Relaxed point defects in YTaN2 (Pnma)

Each is one defect in a periodic cell, named by the atoms that it adds and removes. Nearby atoms may have rearranged, and its site needn't be the most stable one. Unless it was free, the lattice is the bulk crystal's, which may come from another functional.

One N vacancy (N47Ta24Y24), relaxed in r2SCAN:
95
Lattice="-5.65 -9.6831 0 0 -19.3661 0 11.2999 9.6831 11.0037" pbc="T T T"
N -1.465 -21.784 0.034
N -1.467 -18.559 0.033
N -1.465 -15.334 0.034
N -1.468 -12.098 0.029
N -1.462 -8.876 0.033
N -1.468 -5.655 0.029
Ta -2.377 -23.403 1.255
Ta -2.372 -20.173 1.265
Ta -2.372 -16.945 1.265
Ta -2.377 -13.715 1.255
Ta -2.383 -10.481 1.258
Ta -2.383 -7.271 1.258
Y 0.506 -18.559 1.542
Y 0.493 -15.332 1.506
Y 0.494 -12.098 1.487
Y 0.497 -8.876 1.491
Y 0.494 -5.655 1.487
Y 0.493 -2.421 1.506
N -0.927 -20.171 2.679
N -0.927 -16.948 2.679
N -0.927 -13.71 2.659
N -0.922 -10.488 2.663
N -0.922 -7.264 2.663
N -0.927 -4.043 2.659
N 1.9 -13.71 2.826
N 1.901 -10.486 2.836
N 1.901 -7.266 2.836
N 1.9 -4.042 2.826
N 1.904 -16.943 2.872
N 1.904 -0.809 2.872
Y 3.327 -15.335 4.002
Y 3.318 -12.108 4.005
Y 3.337 -8.876 4.013
Y 3.318 -5.644 4.005
Y 3.327 -2.417 4.002
Y 3.38 0.807 3.99
Ta 0.448 -13.701 4.231
Ta 0.455 -10.495 4.242
Ta 0.455 -7.257 4.242
Ta 0.448 -4.052 4.231
Ta 0.449 -20.282 4.28
Ta 0.449 -16.836 4.28
N 1.361 -21.82 5.446
N 1.361 -15.299 5.446
N 4.289 -13.727 5.545
N 1.359 -12.099 5.461
N 4.246 -10.515 5.535
N 1.366 -8.876 5.46
N 4.246 -7.238 5.535
N 1.359 -5.653 5.461
N 4.289 -4.025 5.545
N 4.281 -0.803 5.539
N 4.281 2.417 5.539
Ta 5.2 -12.102 6.745
Ta 5.227 -8.876 6.678
Ta 5.2 -5.65 6.745
Ta 5.199 -15.336 6.753
Ta 5.199 -2.416 6.753
Ta 5.19 0.807 6.756
Y 2.323 -13.704 6.998
Y 2.335 -10.484 6.995
Y 2.335 -7.268 6.995
Y 2.323 -4.049 6.998
Y 2.365 -20.209 7.08
Y 2.365 -16.909 7.08
N 3.769 -8.876 8.141
N 3.756 -18.559 8.17
N 3.747 -15.317 8.168
N 3.749 -12.1 8.163
N 3.749 -5.652 8.163
N 3.747 -2.435 8.168
N 6.571 -15.335 8.336
N 6.573 -12.112 8.331
N 6.606 -8.876 8.256
N 6.573 -5.64 8.331
N 6.571 -2.417 8.336
N 6.572 0.807 8.333
Y 5.159 -16.947 9.507
Y 5.152 -13.712 9.495
Y 5.159 -10.479 9.48
Y 5.159 -7.273 9.48
Y 5.152 -4.04 9.495
Y 5.159 -0.806 9.507
Ta 8.028 -2.411 9.743
Ta 8.036 0.807 9.725
Ta 8.028 4.025 9.743
Ta 8.027 -12.113 9.754
Ta 8.03 -8.876 9.757
Ta 8.027 -5.639 9.754
N 7.107 -13.724 10.964
N 7.11 -10.49 10.961
N 7.11 -7.262 10.961
N 7.107 -4.028 10.964
N 7.115 -0.797 10.979
N 7.115 2.411 10.979
